Relaxed structures: MnAs2F12

One point defect at a time was put into a sheet of MnAs2F12: F vacancy (site 2 of 6); F vacancy (site 5 of 6). The perfect cell has 45 atoms. Its lattice was held, and the atoms relaxed.

A sheet of MnAs2F12, spin-polarized, relaxed in PBEsol:
45
Lattice="7.7176 4.7538 0 -7.6976 4.7364 0 0 0 20.0885" pbc="T T F"
F -0.844 2.45 6.59
F -3.403 7.192 6.59
F 1.735 7.198 6.59
F -4.52 4.443 7.063
F 0.619 4.449 7.063
F 5.757 4.454 7.063
F 1.465 2.127 7.568
F -1.095 6.869 7.568
F 4.044 6.875 7.568
As 0.068 3.06 7.885
As -2.491 7.802 7.885
As 2.647 7.808 7.885
F -1.386 3.975 8.48
F 3.752 3.981 8.48
F 1.193 8.723 8.48
F -0.541 1.716 8.957
F -3.1 6.458 8.957
F 2.039 6.464 8.957
F -4.263 3.685 9.406
F 0.876 3.691 9.406
F -1.684 8.433 9.406
Mn 0 0 10.044
Mn -2.559 4.742 10.044
Mn 2.579 4.748 10.044
F 1.704 1.057 10.682
F -0.856 5.799 10.682
F 4.283 5.805 10.682
F -2.019 3.027 11.132
F 3.12 3.032 11.132
F 0.561 7.774 11.132
F -1.173 0.767 11.609
F -3.732 5.509 11.609
F 1.406 5.515 11.609
As -2.627 1.682 12.204
As 2.511 1.688 12.204
As -0.048 6.43 12.204
F -4.024 2.615 12.521
F 1.115 2.621 12.521
F -1.445 7.363 12.521
F -5.737 5.036 13.025
F -0.599 5.042 13.025
F 4.539 5.047 13.025
F -1.715 2.292 13.499
F 3.423 2.298 13.499
F 0.864 7.04 13.499

A neutral F vacancy (site 2 of 6) in a sheet of MnAs2F12, 45-atom cell, spin-polarized, relaxed in PBEsol:
44
Lattice="7.7176 4.7538 0 -7.6976 4.7364 0 0 0 20.0885" pbc="T T F"
F 1.683 7.513 6.432
F -0.877 2.578 6.549
F -3.392 7.249 6.593
F -4.46 4.644 6.983
F 5.65 4.565 7.11
F 0.619 4.518 7.155
F -1.011 7.011 7.413
F 3.949 6.988 7.385
F 1.449 2.166 7.455
As -5.088 3.263 7.751
As 0.064 3.066 7.873
As -2.437 7.827 7.873
F -6.491 4.192 8.406
F -1.385 3.984 8.531
F 3.765 3.879 8.604
F 1.923 6.641 8.752
F -0.549 1.696 8.867
F -2.916 6.42 8.899
F -4.236 3.743 9.286
F 0.92 3.614 9.412
F -1.568 8.444 9.373
Mn 2.463 4.963 9.754
Mn 0.041 0.031 10.1
Mn -2.495 4.699 10.085
F -0.751 5.764 10.541
F 4.19 5.8 10.494
F 1.335 1.016 10.898
F -2.024 2.922 11.045
F 0.621 7.721 11.078
F -3.427 5.404 11.43
F 1.477 5.443 11.491
F 6.36 5.379 11.554
As 0 6.357 12.112
As 4.947 6.365 12.089
F -4.13 2.613 12.319
F -1.398 7.279 12.436
F 4.262 4.985 12.829
As 2.56 1.645 12.92
F -0.555 4.929 12.852
F -1.909 2.155 13.439
F 0.908 6.902 13.43
F 1.18 2.541 13.491
F -5.671 4.832 13.46
F -4.116 6.702 14.287

A neutral F vacancy (site 5 of 6) in a sheet of MnAs2F12, 45-atom cell, spin-polarized, relaxed in PBEsol:
44
Lattice="7.7176 4.7538 0 -7.6976 4.7364 0 0 0 20.0885" pbc="T T F"
F -0.904 2.533 6.556
F -3.45 7.142 6.608
F 1.785 7.105 6.598
F -4.526 4.39 7.036
F 5.672 4.45 7.017
F 0.584 4.475 7.115
F 1.411 2.114 7.5
F -1.081 6.898 7.471
F 4.088 6.849 7.59
As 0.035 3.05 7.871
As -2.492 7.779 7.855
As 2.673 7.762 7.89
F 1.184 8.654 8.438
F 3.77 3.91 8.543
F -1.442 3.981 8.506
F -0.617 1.67 8.864
F -2.992 6.423 8.963
F 2.083 6.42 8.977
F -1.602 8.452 9.35
F 0.838 3.61 9.409
F -4.253 3.689 9.389
Mn 7.711 4.753 9.974
Mn -2.498 4.699 10.05
Mn 2.551 4.683 10.094
F -0.756 5.745 10.583
F 1.36 0.92 10.697
F 4.247 5.793 10.668
F -1.96 2.958 11.02
F 0.569 7.774 11.04
F 3.048 3.088 11.281
F -3.375 5.342 11.461
F 6.49 5.443 11.571
F 1.432 5.554 11.645
As -0.064 6.457 12.129
As -2.626 1.679 12.156
F -1.489 7.375 12.338
F -3.978 2.682 12.455
As 2.569 1.85 12.592
F 1.166 2.789 12.998
F -0.626 5.099 12.985
F 4.499 5.107 13.043
F -1.673 2.307 13.412
F 0.777 7.152 13.435
F 3.591 2.583 13.781
